Relaxed structures from a DFT study of the etch step CH3Cl(g) → CH3 (on 1 O) + Cl (on 1 Ti) (CH3Cl breaking its C-Cl bond) on bare rutile TiO2(110)

They can include metastable forms and reference structures, such as a clean host or a free molecule. Learned potentials proposed many of the starting structures, and made any amorphous part.

A slab (CClH15O78Ti36), relaxed in r2SCAN+rVV10 with the first 54 atoms held:
131
Lattice="10.9719 0 0 3.3121 10.4601 0 0 0 25" pbc="T T F"
H 0.693 0.504 6
H 3.074 2.247 6
H 5.455 3.991 6
H 7.835 5.734 6
H 10.216 7.477 6
H 12.597 9.221 6
H 6.201 1.511 6.433
O 2.484 1.582 6.391
O 4.865 3.325 6.391
H 8.581 3.255 6.433
H 10.962 4.998 6.433
O 7.245 5.068 6.391
H 2.371 6.741 6.433
O 9.626 6.812 6.391
H 4.751 8.485 6.433
O 12.007 8.555 6.391
H 7.132 10.228 6.433
O 3.415 10.299 6.391
O 6.676 0.872 7.001
O 9.057 2.615 7.001
O 11.438 4.358 7.001
O 2.846 6.102 7.001
O 5.227 7.845 7.001
O 7.608 9.588 7.001
Ti 0 0 8.27
Ti 5.486 0 8.27
O 9.032 0.152 8.27
O 4.321 1.591 8.27
Ti 2.381 1.743 8.27
Ti 7.867 1.743 8.27
O 11.413 1.895 8.27
O 6.701 3.335 8.27
Ti 4.761 3.487 8.27
Ti 10.247 3.487 8.27
O 2.821 3.639 8.27
O 9.082 5.078 8.27
Ti 1.656 5.23 8.27
Ti 7.142 5.23 8.27
O 5.202 5.382 8.27
O 11.463 6.821 8.27
Ti 4.037 6.973 8.27
Ti 9.523 6.973 8.27
O 7.583 7.125 8.27
O 2.871 8.565 8.27
Ti 6.417 8.717 8.27
Ti 11.903 8.717 8.27
O 9.963 8.869 8.27
O 5.252 10.308 8.27
O 6.676 0.872 9.538
O 9.057 2.615 9.538
O 11.438 4.358 9.538
O 2.846 6.102 9.538
O 5.227 7.845 9.538
O 7.608 9.588 9.538
O 2.392 1.725 10.309
O 4.783 3.476 10.304
O 7.162 5.218 10.308
O 9.54 6.959 10.302
O 11.934 8.712 10.305
O 3.334 10.45 10.315
Ti 10.753 7.822 11.445
Ti 1.213 0.833 11.498
Ti 3.595 2.581 11.452
O 2.432 4.179 11.548
Ti 5.984 4.327 11.467
Ti 8.367 6.073 11.469
O 9.576 9.41 11.547
Ti 13.143 9.569 11.492
O 8.642 0.694 11.559
O 4.739 1.029 11.559
O 11.024 2.438 11.56
O 7.119 2.774 11.561
O 9.501 4.518 11.562
O 4.814 5.922 11.551
O 11.882 6.26 11.557
O 7.196 7.666 11.551
O 3.292 8.002 11.57
O 5.672 9.746 11.57
Ti 6.702 0.847 11.683
Ti 9.085 2.589 11.684
Ti 11.464 4.335 11.686
Ti 2.873 6.075 11.683
Ti 5.256 7.816 11.684
Ti 7.636 9.563 11.685
O 2.405 1.744 12.84
O 4.775 3.479 12.842
O 7.157 5.224 12.846
O 9.539 6.968 12.841
O 11.907 8.703 12.829
O 3.327 10.453 12.87
O 6.685 0.861 13.528
O 9.071 2.609 13.528
O 11.457 4.352 13.531
O 2.867 6.074 13.528
O 5.255 7.821 13.528
O 7.636 9.569 13.53
Ti 2.401 1.735 14.632
Ti 4.778 3.475 14.635
Ti 7.16 5.221 14.64
Ti 9.54 6.963 14.632
Ti 11.918 8.703 14.615
Ti 3.327 10.449 14.718
O 9.058 0.093 14.924
O 11.475 1.861 14.939
O 2.847 8.575 14.918
O 5.262 10.345 14.932
O 4.316 1.624 14.964
Ti 7.881 1.738 15.002
O 6.69 3.364 14.966
Ti 10.266 3.478 15.012
O 2.875 3.592 14.972
O 9.068 5.106 14.965
Ti 1.675 5.219 15.015
O 5.251 5.331 14.972
O 11.447 6.848 14.961
Ti 4.06 6.957 15.003
O 7.629 7.072 14.971
Ti 6.438 8.706 15.012
O 10.008 8.813 14.968
Ti 8.818 10.449 15.014
O 6.709 0.849 16.081
O 9.081 2.589 16.073
O 11.455 4.349 16.08
O 2.856 6.11 16.081
O 5.231 7.847 16.073
O 7.625 9.579 16.079
Cl 3.309 10.428 17.424
H 13.067 8.402 17.474
H 11.987 9.867 17.475
C 12.883 9.397 17.875
H 12.852 9.373 18.96

A slab (CClH15O78Ti36), relaxed in r2SCAN+rVV10 with the first 54 atoms held:
131
Lattice="10.9719 0 0 3.3121 10.4601 0 0 0 25" pbc="T T F"
H 0.693 0.504 6
H 3.074 2.247 6
H 5.455 3.991 6
H 7.835 5.734 6
H 10.216 7.477 6
H 12.597 9.221 6
H 6.201 1.511 6.433
O 2.484 1.582 6.391
O 4.865 3.325 6.391
H 8.581 3.255 6.433
H 10.962 4.998 6.433
O 7.245 5.068 6.391
H 2.371 6.741 6.433
O 9.626 6.812 6.391
H 4.751 8.485 6.433
O 12.007 8.555 6.391
H 7.132 10.228 6.433
O 3.415 10.299 6.391
O 6.676 0.872 7.001
O 9.057 2.615 7.001
O 11.438 4.358 7.001
O 2.846 6.102 7.001
O 5.227 7.845 7.001
O 7.608 9.588 7.001
Ti 0 0 8.27
Ti 5.486 0 8.27
O 9.032 0.152 8.27
O 4.321 1.591 8.27
Ti 2.381 1.743 8.27
Ti 7.867 1.743 8.27
O 11.413 1.895 8.27
O 6.701 3.335 8.27
Ti 4.761 3.487 8.27
Ti 10.247 3.487 8.27
O 2.821 3.639 8.27
O 9.082 5.078 8.27
Ti 1.656 5.23 8.27
Ti 7.142 5.23 8.27
O 5.202 5.382 8.27
O 11.463 6.821 8.27
Ti 4.037 6.973 8.27
Ti 9.523 6.973 8.27
O 7.583 7.125 8.27
O 2.871 8.565 8.27
Ti 6.417 8.717 8.27
Ti 11.903 8.717 8.27
O 9.963 8.869 8.27
O 5.252 10.308 8.27
O 6.676 0.872 9.538
O 9.057 2.615 9.538
O 11.438 4.358 9.538
O 2.846 6.102 9.538
O 5.227 7.845 9.538
O 7.608 9.588 9.538
O 2.393 1.723 10.307
O 4.784 3.475 10.302
O 7.163 5.218 10.307
O 9.543 6.96 10.303
O 11.935 8.711 10.309
O 3.332 10.446 10.317
Ti 3.599 2.577 11.449
Ti 1.213 0.829 11.495
O 2.432 4.179 11.545
Ti 5.985 4.326 11.467
O 4.813 5.921 11.55
Ti 8.372 6.07 11.467
O 7.196 7.665 11.549
Ti 10.757 7.821 11.451
O 9.578 9.411 11.547
Ti 13.142 9.566 11.499
O 8.642 0.694 11.559
O 4.738 1.029 11.559
O 11.023 2.437 11.553
O 7.12 2.774 11.56
O 9.502 4.518 11.56
O 11.882 6.258 11.56
O 3.292 8.001 11.571
O 5.673 9.745 11.572
Ti 6.703 0.845 11.682
Ti 9.086 2.586 11.681
Ti 11.468 4.33 11.678
Ti 2.874 6.073 11.685
Ti 5.257 7.814 11.685
Ti 7.638 9.558 11.685
O 2.399 1.75 12.835
O 4.774 3.479 12.841
O 7.157 5.224 12.844
O 9.538 6.968 12.841
O 11.912 8.699 12.839
O 3.328 10.455 12.873
O 6.687 0.861 13.528
O 9.075 2.609 13.524
O 11.458 4.34 13.528
O 2.866 6.074 13.53
O 5.254 7.814 13.528
O 7.644 9.563 13.528
Ti 2.404 1.729 14.625
Ti 4.778 3.474 14.633
Ti 7.158 5.22 14.638
Ti 9.542 6.964 14.633
Ti 11.921 8.704 14.632
Ti 3.33 10.451 14.722
O 9.057 0.096 14.913
O 2.849 8.576 14.94
O 5.27 10.338 14.904
O 4.313 1.62 14.959
Ti 7.878 1.73 15.003
O 11.475 1.85 14.968
O 6.692 3.363 14.96
Ti 10.263 3.485 14.993
O 2.875 3.587 14.973
O 9.07 5.104 14.961
Ti 1.675 5.216 15.015
O 5.251 5.328 14.971
O 11.446 6.841 14.958
Ti 4.057 6.956 15.009
O 7.63 7.069 14.971
Ti 6.438 8.702 15.007
O 10.009 8.812 14.969
Ti 8.817 10.444 15.013
O 6.699 0.859 16.076
O 9.084 2.592 16.069
O 11.452 4.337 16.079
O 2.862 6.092 16.078
O 5.236 7.844 16.072
O 7.62 9.581 16.077
Cl 3.339 10.234 17.437
H 10.431 2.042 17.794
H 1.225 1.754 17.945
C 11.204 1.394 18.193
H 11.101 1.243 19.263
